Relaxed structures from a DFT study of an N vacancy near the interface of Si3N4 on Si(111)

They can include metastable forms and reference structures, such as a clean host or a free molecule. Learned potentials proposed many of the starting structures, and made any amorphous part.

A periodic cell (H25N82Si172, charge +3), relaxed in r2SCAN:
279
Lattice="11.5491 0 0 0 13.3358 0 -0.9832 0.6514 26.3475" pbc="T T T"
Si 7.413 6.55 0.442
Si 1.67 3.445 0.508
Si 11.118 6.733 0.487
Si 3.598 6.946 0.585
Si 1.775 10.197 0.643
Si 3.431 0.223 0.744
Si 11.183 0.385 0.664
Si 5.291 3.641 0.696
Si 5.662 10.242 0.711
Si 9.315 10.275 0.896
Si 9.379 3.421 0.963
Si 7.445 0.196 1.077
Si 1.63 5.736 1.2
Si 11.308 9.036 1.273
Si 7.469 8.901 1.381
Si 5.447 5.8 1.537
Si 3.68 9.131 1.458
Si 1.527 12.429 1.457
Si 5.421 12.447 1.535
Si 3.519 2.412 1.578
Si 7.291 2.5 1.565
Si 9.311 5.699 1.598
Si 11.364 2.458 1.69
Si 9.408 12.474 1.74
Si 1.663 5.721 3.671
Si 11.317 9.045 3.716
Si 7.446 9.012 3.779
Si 3.631 9.077 3.812
Si 1.609 12.422 3.832
Si 3.565 2.415 3.914
Si 7.391 2.446 3.909
Si 9.342 5.742 3.929
Si 5.51 5.776 3.891
Si 5.466 12.44 3.872
Si 11.31 2.411 3.999
Si 9.412 12.43 4.029
Si 1.69 7.936 4.54
Si 3.567 4.651 4.634
Si 11.316 4.658 4.65
Si 9.397 7.982 4.62
Si 3.558 11.303 4.6
Si 7.418 11.283 4.58
Si 1.675 1.281 4.73
Si 5.499 1.316 4.704
Si 9.336 1.336 4.729
Si 7.418 4.647 4.708
Si 5.529 7.987 4.675
Si 11.317 11.246 4.668
Si 1.69 7.926 6.927
Si 3.582 11.294 6.941
Si -0.26 4.625 7.012
Si 3.586 4.619 7.015
Si 7.44 4.632 7.048
Si 5.516 7.975 7.023
Si 9.374 7.96 6.978
Si -0.244 11.295 7.006
Si 7.409 11.302 6.956
Si 1.676 1.289 7.073
Si 5.516 1.308 7.05
Si 9.338 1.303 7.079
Si 1.687 10.165 7.71
Si 9.352 10.198 7.71
Si -0.259 0.198 7.838
Si 1.657 3.529 7.847
Si -0.234 6.846 7.761
Si 3.609 6.831 7.803
Si 7.442 6.859 7.793
Si 5.502 10.209 7.791
Si 3.617 13.49 7.793
Si 5.535 3.533 7.863
Si 9.363 3.517 7.864
Si 7.415 13.51 7.867
Si 1.687 10.188 10.03
Si 9.347 10.191 10.029
Si -0.234 6.823 10.105
Si 7.417 6.836 10.138
Si 3.634 13.469 10.123
Si 1.644 3.527 10.219
Si 5.571 3.519 10.244
Si 9.345 3.482 10.238
Si 3.63 6.791 10.166
Si 5.494 10.2 10.152
Si -0.255 13.563 10.205
Si 7.4 13.494 10.259
Si -0.245 9.089 10.717
Si 3.619 2.369 10.834
Si 3.566 9.036 10.84
Si 7.453 9.075 10.841
Si 9.364 5.744 10.886
Si 1.702 12.403 10.875
Si 9.382 12.38 10.894
Si 1.692 5.764 11.012
Si -0.271 2.452 11.126
Si 5.561 5.733 11.117
Si 5.482 12.369 11.117
Si 7.455 2.361 11.178
Si -0.283 9.085 13
Si 3.614 2.345 13.124
Si 3.472 9.046 13.15
Si 9.35 5.799 13.203
Si 7.396 9.08 13.154
Si 9.379 12.341 13.212
Si 1.679 12.443 13.207
Si 1.779 5.809 13.394
Si -0.292 2.571 13.554
Si 5.605 5.734 13.558
Si 5.405 12.313 13.55
Si 7.477 2.307 13.652
Si 9.373 8.051 13.885
Si -0.186 11.258 13.901
Si 1.684 1.358 14.033
Si 5.44 8.096 14.008
Si 7.462 11.242 14.037
Si 3.667 4.477 14.094
Si 1.534 8.07 14.089
Si -0.238 5.051 14.224
Si 3.401 11.121 14.192
Si 9.562 1.061 14.321
Si 5.341 1.214 14.344
Si 7.659 4.661 14.391
H 7.644 11.042 15.505
N 9.685 8.221 15.597
N 5.397 8.695 15.627
N 0.158 11.222 15.633
N 1.972 1.44 15.736
N 3.563 3.87 15.691
H 7.151 2.15 15.824
N -0.522 5.868 15.836
N 1.042 8.43 15.803
N 3.01 10.448 15.822
N 9.864 13.587 15.874
H 9.35 9.096 15.991
N 4.805 1.227 16.067
N 8.126 4.799 16.083
H 6.162 8.366 16.213
Si 3.361 2.229 16.307
Si -0.42 7.618 16.326
Si 1.337 10.105 16.333
H 1.544 0.773 16.386
Si 4.309 9.557 16.638
H -0.26 3.148 16.677
Si 9.76 4.993 16.676
Si -0.571 12.392 16.676
N 7.191 2.236 16.839
N 10.326 3.377 16.892
Si 8.781 13.357 17.218
Si 7.14 3.924 17.313
Si 4.055 4.379 17.283
N 7.059 12.998 17.283
Si 5.968 1.135 17.378
N 5.658 4.591 17.543
H 3.223 7.614 17.505
H 8.186 7.767 17.542
H 2.005 5.4 17.636
H 3.534 12.411 17.596
N 5.229 10.549 17.686
N 9.68 11.895 17.671
N 0.667 13.052 17.738
N 3.664 8.483 17.796
N 3.275 2.856 17.884
N 2.935 5.501 18.029
N 0.999 10.394 18.03
Si 6.623 11.483 18.043
N 10.842 8.154 18.052
H 0.322 0.546 18.215
N 9.653 5.786 18.207
Si 9.695 2.698 18.323
Si 9.29 7.408 18.423
N 9.427 1.025 18.458
N 7.86 10.335 18.531
N 3.233 12.135 18.525
N 8.228 3.602 18.687
Si 1.565 11.928 18.716
H 10.353 5.454 18.863
N 5.154 1.406 19.017
Si 0.086 9.335 19.044
Si 9.248 11.195 19.141
H 0.19 3.515 19.205
Si 4.462 11.121 19.186
Si 4.441 8.34 19.305
Si 3.786 2.517 19.431
N 6.135 8.088 19.38
N -0.533 2.858 19.474
N 5.896 12.034 19.494
H 7.383 1.087 19.583
Si 3.064 5.543 19.735
Si 7.337 9.248 19.693
H 1.599 1.847 19.787
Si 8.736 0.637 19.967
N 8.489 7.776 20.009
N 10.351 10.148 20.015
N 3.689 7.085 20.147
Si 7.844 4.152 20.227
Si 5.601 13.552 20.17
N 4.06 4.125 20.273
N 6.66 5.396 20.307
N 4.126 9.771 20.278
N 8.597 12.303 20.316
N 2.402 1.91 20.412
N 1.18 8.986 20.36
N 1.473 6.102 20.519
Si 6.859 7.002 20.477
N 1.506 11.946 20.451
Si 2.184 7.667 20.812
H 9.086 7.882 20.838
Si 10.452 3.076 21.06
N 9.325 4.398 21.078
N 9.222 1.754 21.21
N 6.769 3.202 21.215
Si 5.526 4.397 21.194
N 7.178 9.938 21.228
N 4.365 12.958 21.255
Si 1.345 10.469 21.374
N 6.588 0.618 21.575
Si 2.787 12.453 21.603
Si 7.716 11.558 21.728
Si 10.197 10.099 21.791
N 0.327 3.907 21.884
Si 0.566 5.568 21.853
Si 7.622 1.939 21.964
Si 3.76 9.591 22.048
Si 1.96 1.808 22.074
N 6.54 7.353 22.142
N 2.736 10.887 22.34
N 2.718 8.166 22.388
N 0.14 10.412 22.525
Si 6.594 8.971 22.56
N 9.102 11.163 22.615
Si 5.455 13.165 22.578
Si 9.466 4.838 22.704
N 10.69 6.107 22.655
N 2.412 13.648 22.74
N 5.178 5.008 22.833
H 2.681 5.555 22.817
N 9.599 8.682 22.752
N 6.48 11.904 23.033
N 5.059 9.514 23.095
N 0.623 2.011 23.165
N 1.75 5.68 23.236
N 2.996 2.933 23.301
N 8.071 5.506 23.342
Si 6.471 6.116 23.372
Si 1.185 3.714 23.512
N 7.805 2.013 23.657
Si 10.443 7.461 23.668
Si 1.966 7.481 23.79
Si 8.896 9.911 23.801
N 4.866 0.767 23.898
Si 3.166 1.123 24.038
Si 4.361 3.958 23.994
N 0.424 8.144 24.116
N 7.273 9.541 24.091
Si 5.913 10.653 24.081
Si 0.201 9.904 24.174
Si 9.186 2.89 24.416
Si 6.326 1.617 24.514
Si 0.452 1.818 24.837
N 5.554 3.062 24.852
N 10.184 10.13 24.904
Si 8.328 5.784 25.021
H 3.894 7.907 24.96
H 2.063 11.116 24.969
N 6.696 6.487 25.139
N 0.702 3.571 25.163
H 6.225 3.756 25.185
N 9.637 6.953 25.159
N 2.944 7.617 25.18
N 10.31 1.6 25.287
H 3.38 5.665 25.342
N 1.151 10.784 25.262
H 10.159 11.06 25.307
H 5.049 12.3 25.281
N 2.055 1.045 25.369
N 3.84 4.763 25.393
N 5.012 11.285 25.366
H 7.7 13.441 25.525
N 8.598 4.132 25.569
N 6.913 0.691 25.767
H 8.155 11.29 25.8

A periodic cell (H25N82Si172, charge +3), relaxed in r2SCAN:
279
Lattice="11.5491 0 0 0 13.3358 0 -0.9832 0.6514 26.3475" pbc="T T T"
Si 7.546 6.439 0.384
Si 11.235 6.68 0.434
Si 1.582 3.358 0.543
Si 3.678 6.904 0.594
Si 5.303 3.6 0.676
Si 1.844 10.181 0.662
Si 5.714 10.181 0.693
Si 3.548 0.183 0.789
Si 11.308 0.217 0.777
Si 9.42 3.344 0.94
Si 9.345 10.218 0.913
Si 7.559 0.176 1.123
Si 1.703 5.67 1.204
Si 11.365 9.005 1.225
Si 7.518 8.816 1.343
Si 5.544 5.751 1.499
Si 3.731 9.082 1.471
Si 5.536 12.391 1.53
Si 3.519 2.385 1.563
Si 7.312 2.474 1.566
Si 9.426 5.63 1.554
Si 1.663 12.367 1.553
Si 11.348 2.341 1.749
Si 9.478 12.386 1.811
Si 1.71 5.678 3.669
Si 11.361 8.998 3.688
Si 3.671 9.04 3.819
Si 7.483 8.959 3.752
Si 3.592 2.382 3.904
Si 7.432 2.412 3.91
Si 5.569 5.735 3.862
Si 9.402 5.696 3.894
Si 1.683 12.376 3.9
Si 5.529 12.398 3.871
Si 11.331 2.354 4.045
Si 9.458 12.368 4.085
Si 1.727 7.897 4.531
Si 3.619 4.617 4.619
Si 11.36 4.614 4.649
Si 9.438 7.936 4.594
Si 7.46 11.223 4.593
Si 3.63 11.258 4.628
Si 5.532 1.281 4.691
Si 7.472 4.615 4.695
Si 5.571 7.941 4.663
Si -0.175 11.187 4.683
Si 1.716 1.247 4.754
Si 9.357 1.283 4.755
Si 1.714 7.896 6.916
Si 5.538 1.276 7.04
Si -0.234 4.595 7.008
Si 3.616 4.59 7.002
Si 7.47 4.603 7.036
Si 5.541 7.94 7.012
Si 9.398 7.925 6.958
Si -0.211 11.252 7.017
Si 3.624 11.259 6.962
Si 7.432 11.256 6.964
Si 1.703 1.26 7.09
Si 9.354 1.264 7.095
Si -0.21 6.819 7.747
Si 1.722 10.129 7.717
Si 9.38 10.157 7.71
Si 1.684 3.505 7.842
Si 5.561 3.502 7.848
Si 3.631 6.802 7.789
Si 7.465 6.828 7.783
Si 5.532 10.167 7.808
Si -0.236 13.497 7.838
Si 3.644 13.46 7.802
Si 9.386 3.485 7.857
Si 7.429 13.468 7.864
Si 1.702 10.164 10.035
Si 9.357 10.161 10.028
Si -0.225 6.806 10.088
Si 7.419 6.814 10.128
Si 3.644 13.447 10.131
Si 1.651 3.509 10.212
Si 5.575 3.495 10.229
Si 9.35 3.459 10.225
Si 3.633 6.771 10.15
Si 5.505 10.171 10.165
Si -0.247 13.535 10.203
Si 7.402 13.461 10.251
Si -0.234 9.067 10.719
Si 3.622 2.35 10.831
Si 3.575 9.009 10.846
Si 7.463 9.048 10.846
Si 9.372 5.726 10.854
Si 1.709 12.38 10.877
Si 9.388 12.353 10.887
Si 1.695 5.748 10.999
Si -0.267 2.431 11.11
Si 5.554 5.711 11.1
Si 5.487 12.345 11.125
Si 7.455 2.331 11.152
Si -0.29 9.072 13.002
Si 3.582 2.336 13.121
Si 9.338 5.79 13.163
Si 3.466 9.033 13.155
Si 7.386 9.066 13.158
Si 9.37 12.325 13.205
Si 1.668 12.428 13.207
Si 1.763 5.808 13.379
Si -0.311 2.562 13.533
Si 5.565 5.72 13.535
Si 7.447 2.281 13.612
Si 5.393 12.299 13.558
Si 9.363 8.034 13.875
Si -0.197 11.245 13.906
Si 1.652 1.343 14.028
Si 5.43 8.083 14.016
Si 7.452 11.231 14.04
Si 3.623 4.463 14.096
Si 1.526 8.064 14.095
Si -0.255 5.045 14.197
Si 3.387 11.11 14.193
Si 9.539 1.056 14.294
Si 5.292 1.202 14.338
Si 7.618 4.642 14.289
H 7.644 11.032 15.508
N 9.673 8.215 15.59
N 5.386 8.692 15.634
N 0.142 11.219 15.642
N 1.915 1.431 15.736
H 7.057 2.085 15.747
N 3.464 3.872 15.695
N -0.556 5.875 15.799
N 1.033 8.428 15.809
N 2.995 10.446 15.825
N 9.841 13.589 15.855
N 8.057 4.802 15.979
H 9.351 9.106 15.959
N 4.74 1.227 16.061
H 6.147 8.358 16.224
Si 3.295 2.228 16.318
Si -0.43 7.617 16.32
Si 1.324 10.104 16.348
H 1.505 0.746 16.377
H -0.32 3.196 16.625
Si 9.679 5.022 16.59
Si 4.298 9.56 16.641
Si -0.593 12.398 16.672
N 7.127 2.225 16.754
N 10.254 3.404 16.811
Si 7.055 3.924 17.18
Si 8.746 13.364 17.188
Si 3.968 4.384 17.284
N 7.021 13.012 17.277
Si 5.912 1.145 17.366
N 5.585 4.592 17.464
H 3.198 7.621 17.51
H 8.138 7.919 17.505
H 3.503 12.421 17.576
H 1.935 5.403 17.705
N 5.205 10.566 17.688
N 9.65 11.916 17.661
N 3.646 8.488 17.794
N 0.637 13.05 17.75
N 3.21 2.856 17.898
N 10.819 8.165 18.048
N 0.988 10.394 18.049
N 2.873 5.497 18.08
N 9.512 5.837 18.094
Si 6.591 11.507 18.052
H 0.306 0.561 18.208
Si 9.611 2.731 18.23
N 9.378 1.062 18.418
Si 9.234 7.467 18.351
N 7.834 10.373 18.541
N 3.21 12.162 18.514
N 8.117 3.607 18.559
Si 1.549 11.934 18.73
H 10.047 5.422 18.849
N 5.096 1.43 19.014
H 0.104 3.615 19.122
Si 0.065 9.339 19.065
Si 9.231 11.23 19.14
Si 4.43 11.142 19.182
Si 4.396 8.361 19.316
N -0.618 2.968 19.413
N 6.095 8.137 19.411
H 7.307 1.116 19.522
Si 3.719 2.55 19.46
N 5.86 12.06 19.506
Si 7.325 9.272 19.693
Si 3.042 5.533 19.791
Si 8.656 0.69 19.916
H 1.613 1.617 20.005
Si 7.65 4.216 20.042
N 8.466 7.787 19.96
N 10.332 10.188 20.026
N 6.488 5.449 20.214
N 3.643 7.102 20.153
Si 5.543 13.585 20.172
N 4.029 4.136 20.29
N 4.092 9.8 20.271
N 8.571 12.359 20.297
N 1.152 8.965 20.386
N 2.364 2.058 20.532
Si 6.83 7.021 20.459
N 1.524 11.956 20.466
N 9.144 4.643 20.743
N 1.518 5.983 20.68
H 9.105 7.909 20.75
Si 10.16 3.246 20.873
Si 2.157 7.641 20.875
N 9.115 1.888 21.118
N 6.731 3.257 21.163
Si 5.468 4.427 21.211
N 7.245 9.934 21.24
N 4.34 13.004 21.289
Si 1.368 10.471 21.386
N 6.56 0.668 21.559
Si 7.714 11.58 21.707
Si 2.763 12.492 21.665
Si 10.193 10.206 21.815
Si 7.562 2.003 21.941
Si 3.777 9.605 22.044
Si 0.619 5.642 22.076
N -0.475 4.197 22.169
Si 9.573 5.388 22.159
N 6.702 7.315 22.166
Si 2.107 1.952 22.251
N -0.81 6.613 22.283
N 2.711 8.22 22.403
N 2.759 10.905 22.366
N 0.147 10.528 22.523
Si 6.687 8.95 22.581
N 9.102 11.3 22.621
Si 5.484 13.16 22.577
N 9.587 8.851 22.84
N 2.419 13.675 22.821
N 5.286 4.983 22.865
N 5.113 9.469 23.05
N 6.478 11.879 22.982
N 0.6 2.023 23.158
N 3.375 2.695 23.25
N 8.303 5.397 23.245
Si 6.633 6.025 23.349
N 1.593 5.902 23.454
N 7.864 1.922 23.625
Si 10.525 7.649 23.643
Si -0.368 3.332 23.667
Si 1.981 7.577 23.836
Si 8.907 10.087 23.854
Si 3.358 1.091 24.045
Si 4.427 3.884 23.982
Si 5.911 10.638 24.048
N 5.01 13.926 24.037
N 7.304 9.587 24.118
H 1.578 5.243 24.23
N 0.461 8.344 24.18
Si 0.229 10.078 24.19
Si 6.414 1.556 24.554
Si 9.252 2.525 24.576
Si 0.669 1.688 24.902
N 5.65 3.013 24.855
Si 8.556 5.631 24.936
N 10.215 10.351 24.929
H 3.941 7.978 24.973
H 2.136 11.206 25.009
N 6.915 6.348 25.091
N 9.829 6.849 25.08
N 0.54 3.495 25.189
H 6.321 3.702 25.191
N 3.003 7.662 25.204
H 4.904 12.239 25.201
H 3.519 5.657 25.283
N 1.2 10.932 25.282
N 5.002 11.232 25.343
H 10.202 11.287 25.321
N 2.226 1.03 25.396
N 10.466 1.288 25.39
N 3.891 4.716 25.371
N 8.724 3.977 25.54
H 7.715 13.322 25.562
N 7.169 0.795 25.84
H 8.136 11.305 25.84

A periodic cell (H25N82Si172, charge -1), relaxed in r2SCAN:
279
Lattice="11.5491 0 0 0 13.3358 0 -0.9832 0.6514 26.3475" pbc="T T T"
Si 7.489 6.456 0.404
Si 11.184 6.663 0.421
Si 1.49 3.363 0.614
Si 3.633 6.91 0.585
Si 3.452 0.204 0.695
Si 5.254 3.61 0.669
Si 1.797 10.171 0.656
Si 5.684 10.204 0.705
Si 11.213 0.198 0.872
Si 9.314 10.225 0.917
Si 9.341 3.347 0.975
Si 7.442 0.174 1.127
Si 1.647 5.678 1.218
Si 11.319 8.989 1.22
Si 7.478 8.828 1.351
Si 3.459 2.384 1.542
Si 5.481 5.755 1.51
Si 3.688 9.085 1.46
Si 1.603 12.362 1.54
Si 5.419 12.407 1.53
Si 7.237 2.473 1.574
Si 9.367 5.634 1.563
Si 11.257 2.34 1.81
Si 9.364 12.39 1.833
Si 1.673 5.694 3.685
Si 11.328 9.008 3.693
Si 3.639 9.047 3.819
Si 7.449 8.973 3.765
Si 3.555 2.385 3.892
Si 7.381 2.414 3.921
Si 5.53 5.741 3.875
Si 9.368 5.707 3.905
Si 1.655 12.38 3.894
Si 5.469 12.407 3.876
Si 11.279 2.364 4.093
Si 9.396 12.376 4.105
Si 1.69 7.908 4.542
Si 3.578 4.615 4.621
Si 9.402 7.945 4.601
Si 7.399 11.234 4.607
Si 3.582 11.257 4.641
Si 5.479 1.286 4.701
Si 7.432 4.619 4.698
Si 11.319 4.625 4.667
Si 5.531 7.946 4.668
Si 11.327 11.203 4.673
Si 1.675 1.252 4.753
Si 9.301 1.289 4.778
Si 1.697 7.912 6.934
Si -0.252 4.611 7.027
Si 3.598 4.599 7.011
Si 7.453 4.614 7.045
Si 9.383 7.939 6.968
Si 5.523 7.951 7.023
Si -0.233 11.265 7.015
Si 3.601 11.268 6.976
Si 7.402 11.269 6.98
Si 1.686 1.269 7.095
Si 5.514 1.287 7.053
Si 9.325 1.275 7.117
Si 1.69 10.145 7.725
Si 9.351 10.171 7.706
Si 1.662 3.511 7.848
Si -0.234 6.83 7.761
Si 3.609 6.807 7.796
Si 7.445 6.838 7.786
Si 5.501 10.173 7.818
Si -0.261 13.508 7.838
Si 3.617 13.468 7.809
Si 5.539 3.512 7.856
Si 9.361 3.496 7.872
Si 7.395 13.481 7.88
Si 1.696 10.181 10.047
Si 9.355 10.176 10.029
Si -0.226 6.82 10.107
Si 7.429 6.83 10.135
Si 3.641 13.464 10.14
Si 1.655 3.519 10.223
Si 5.58 3.513 10.245
Si 9.353 3.478 10.246
Si 3.636 6.785 10.166
Si 5.504 10.183 10.176
Si -0.248 13.547 10.209
Si 7.399 13.483 10.271
Si -0.247 9.078 10.716
Si 3.62 2.363 10.833
Si 3.564 9.022 10.843
Si 7.455 9.062 10.846
Si 9.364 5.739 10.877
Si 1.701 12.398 10.884
Si 9.377 12.364 10.877
Si 1.691 5.757 11.005
Si -0.27 2.439 11.116
Si 5.562 5.728 11.105
Si 5.478 12.358 11.128
Si 7.453 2.352 11.175
Si -0.264 9.088 13.001
Si 3.621 2.366 13.127
Si 9.369 5.813 13.196
Si 3.489 9.052 13.155
Si 7.413 9.086 13.165
Si 9.393 12.349 13.197
Si 1.687 12.464 13.221
Si 1.79 5.815 13.391
Si -0.286 2.574 13.549
Si 5.614 5.749 13.55
Si 5.413 12.323 13.565
Si 7.481 2.318 13.654
Si 9.38 8.055 13.881
Si -0.186 11.261 13.88
Si 1.681 1.383 14.034
Si 5.446 8.101 14.011
Si 7.466 11.253 14.023
Si 3.664 4.501 14.079
Si 1.541 8.068 14.075
Si -0.234 5.039 14.197
Si 3.399 11.128 14.182
Si 9.542 1.07 14.287
Si 5.327 1.222 14.337
Si 7.649 4.676 14.36
H 7.66 11.047 15.49
N 9.697 8.227 15.597
N 5.39 8.694 15.637
N 0.158 11.222 15.617
N 1.967 1.497 15.742
N 3.566 3.92 15.685
H 7.063 2.217 15.8
N -0.52 5.873 15.812
N 1.051 8.433 15.796
N 3.009 10.456 15.818
N 9.842 13.566 15.835
H 9.373 9.109 15.984
N 4.787 1.249 16.058
N 8.103 4.847 16.055
H 6.128 8.327 16.237
Si 3.366 2.283 16.308
Si -0.406 7.617 16.318
Si 1.336 10.11 16.322
H 1.548 0.822 16.389
H -0.311 3.155 16.611
Si 9.741 5.01 16.629
Si 4.308 9.575 16.643
Si -0.58 12.395 16.647
N 7.142 2.292 16.813
N 10.258 3.366 16.765
Si 8.758 13.327 17.173
Si 7.117 3.979 17.293
Si 4.055 4.439 17.284
N 7.035 13.014 17.251
Si 5.947 1.172 17.378
N 5.658 4.693 17.512
H 3.257 7.623 17.547
H 8.213 7.792 17.54
N 9.674 11.884 17.644
H 3.509 12.439 17.566
H 2.019 5.433 17.737
N 5.213 10.587 17.684
N 0.646 13.072 17.707
N 3.678 8.512 17.813
N 3.308 2.918 17.875
N 10.867 8.154 18.049
N 0.994 10.41 18.015
Si 6.604 11.517 18.048
N 2.969 5.562 18.069
H 0.299 0.568 18.182
Si 9.639 2.687 18.209
N 9.661 5.789 18.171
N 9.365 1.02 18.389
Si 9.316 7.41 18.416
N 7.846 10.365 18.528
N 3.209 12.18 18.5
N 8.215 3.619 18.649
Si 1.544 11.952 18.697
H 10.319 5.414 18.848
N 5.14 1.452 18.996
H 0.25 3.357 19.009
Si 0.108 9.341 19.047
Si 9.25 11.208 19.131
Si 4.441 11.182 19.185
N -0.555 2.811 19.286
Si 4.465 8.401 19.324
N 6.157 8.112 19.39
Si 3.759 2.594 19.459
N 5.875 12.09 19.486
H 7.358 1.101 19.56
Si 7.363 9.262 19.689
Si 3.145 5.591 19.788
Si 8.713 0.662 19.924
H 1.781 1.524 19.901
N 8.52 7.791 19.995
N 10.354 10.157 20.002
Si 7.899 4.157 20.215
N 3.754 7.151 20.179
Si 5.547 13.608 20.164
N 4.142 4.176 20.27
N 6.723 5.407 20.309
N 4.135 9.844 20.273
N 8.596 12.324 20.297
N 2.433 2.084 20.447
N 1.211 9.011 20.353
N 1.462 11.993 20.421
Si 6.89 7.013 20.48
N 1.621 6.085 20.602
H 9.13 7.885 20.816
Si 10.532 3.096 20.88
Si 2.229 7.692 20.852
N 9.424 4.423 20.983
N 9.237 1.785 21.14
N 6.851 3.223 21.234
Si 5.587 4.404 21.217
N 7.201 9.945 21.221
N 4.311 13.002 21.248
Si 1.369 10.52 21.367
N 6.552 0.651 21.549
N 0.511 3.755 21.584
Si 2.678 12.638 21.61
Si 7.731 11.567 21.714
Si 10.221 10.112 21.785
Si 0.807 5.426 21.945
Si 7.652 1.921 21.965
Si 3.758 9.706 22.044
Si 1.749 2.324 22.153
N 6.629 7.349 22.16
N -0.691 6.309 22.336
N 2.74 11.021 22.327
N 2.73 8.3 22.39
Si 9.677 5.071 22.524
N 0.157 10.454 22.516
Si 5.436 13.16 22.55
Si 6.611 8.974 22.555
N 9.114 11.171 22.599
N 2.212 13.879 22.635
N 5.277 4.994 22.846
N 9.637 8.7 22.764
N 6.498 11.919 23.002
N 5.081 9.554 23.061
N 3.169 2.856 23.219
N 0.33 2.065 23.264
N 8.209 5.431 23.273
N 1.802 5.841 23.331
Si 6.59 6.06 23.356
Si 10.581 7.471 23.584
N 7.781 1.82 23.669
Si -0.641 3.478 23.766
Si 2.032 7.521 23.774
Si 8.92 9.922 23.795
N 4.828 0.631 23.932
Si 3.152 1.211 23.878
Si 4.322 3.943 23.94
H 1.666 5.23 24.137
N 0.482 8.228 24.139
N 7.292 9.555 24.086
Si 5.94 10.671 24.064
Si 0.221 9.957 24.175
Si 6.258 1.532 24.515
Si 9.143 2.415 24.659
N 5.529 3.01 24.8
Si 0.465 1.726 24.934
N 10.194 10.191 24.905
Si 8.471 5.607 24.962
H 3.942 7.966 25
H 2.05 11.219 24.977
H 6.224 3.679 25.129
N 6.848 6.388 25.118
N 9.789 6.809 25.078
N 2.992 7.664 25.195
H 4.845 12.248 25.184
N 2.088 1.06 25.32
N 0.348 3.498 25.302
H 3.499 5.71 25.311
N 1.153 10.853 25.271
H 10.158 11.138 25.267
N 3.877 4.771 25.375
N 5.034 11.259 25.367
N 10.297 1.212 25.501
N 8.586 3.951 25.579
H 7.553 13.306 25.555
N 6.947 0.736 25.825
H 8.144 11.3 25.838
